Relaxed point defects in BiAuO2 (Pnma)

Each is one defect in a periodic cell, named by the atoms that it adds and removes. Nearby atoms may have rearranged, and its site needn't be the most stable one. Unless it was free, the lattice is the bulk crystal's, which may come from another functional.

One Bi vacancy (Au24Bi23O48), relaxed in r2SCAN:
95
Lattice="0 10.8735 6.7283 0 21.7469 0 -11.7448 -10.8735 -13.4565" pbc="T T T"
O -10.63 -0.97 -11.946
Bi -11.467 -6.506 -11.608
Bi -11.482 4.537 -11.476
Au -8.74 -2.976 -9.657
Au -8.83 7.882 -9.661
Au -8.836 1.111 -9.61
O -10.804 7.702 -9.572
O -10.698 -3.227 -9.534
O -10.824 1.265 -9.421
Au -8.88 11.962 -9.376
Au -8.918 4.563 -9.185
Au -8.92 15.312 -9.013
O -10.799 11.988 -8.839
O -10.847 4.578 -8.69
O -10.731 15.272 -8.228
Bi -11.379 10.03 -7.912
Bi -11.387 -1.001 -7.821
O -10.773 2.629 -6.239
O -10.64 6.804 -6.069
O -10.812 17.552 -6.091
Au -8.798 2.501 -5.897
O -10.807 13.133 -5.863
Au -8.658 6.697 -5.789
Au -8.803 17.457 -5.814
Au -8.785 13.222 -5.673
O -10.777 20.582 -5.626
O -6.821 2.543 -5.507
O -6.675 6.507 -5.503
O -6.772 13.435 -5.474
O -6.809 17.296 -5.479
O -6.752 -0.922 -5.388
O -6.591 9.955 -5.436
Au -8.779 20.714 -5.434
Au -8.615 9.934 -5.285
Bi -5.606 0.87 -4.681
Bi -5.435 8.163 -4.686
Bi -5.472 11.78 -4.663
Bi -5.762 15.389 -4.655
Bi -5.586 19.022 -4.677
Bi -5.805 4.497 -4.643
Au -2.895 -1.158 -3.214
O -4.903 2.801 -3.218
O -4.896 6.199 -3.23
O -4.83 13.651 -3.217
O -4.848 17.112 -3.216
O -4.89 20.831 -3.153
O -4.819 10.012 -3.132
O -7.016 4.51 -2.868
O -6.757 8.169 -2.949
Au -2.833 9.893 -2.943
O -6.831 11.761 -2.948
O -6.965 15.377 -2.865
O -6.845 18.98 -2.905
O -6.895 22.683 -2.927
Bi -6.208 9.953 -1.48
Bi -6.245 20.834 -1.454
Bi -6.115 6.345 -1.423
Bi -6.102 13.557 -1.436
Bi -6.107 17.21 -1.431
Bi -6.135 24.432 -1.428
O -4.996 8.169 -0.653
Au -3.014 22.379 -0.706
O -5.025 22.59 -0.678
O -1.006 0.531 -0.647
O -5.018 4.545 -0.602
O -5.021 11.718 -0.627
O -5.017 15.36 -0.6
O -5.042 19.073 -0.648
Au -3.03 19.198 -0.591
Au -3.021 11.5 -0.456
O -1.025 19.252 -0.414
Au -3.019 8.314 -0.204
O -1.016 11.381 -0.234
Au -3.053 4.558 -0.148
Au -3.082 15.484 -0.079
O -1.059 4.505 0.161
O -1.053 8.471 0.195
O -1.109 15.66 0.306
Bi 0.001 8.09 2.05
Bi -0.249 11.768 2.107
Bi -0.322 19.189 2.13
O -0.956 6.258 2.618
O -0.986 13.844 2.788
O -0.936 16.84 3.14
Au -2.879 27.994 3.126
Au -2.932 13.814 3.204
O -0.855 24.953 3.214
Au -2.916 16.895 3.344
O -0.919 9.508 3.386
Au -2.843 24.791 3.356
O -0.852 20.604 3.841
Bi -0.181 17.22 5.298
Bi -0.289 24.394 5.401
Bi -0.251 13.492 5.465
Bi -0.188 28.017 5.549
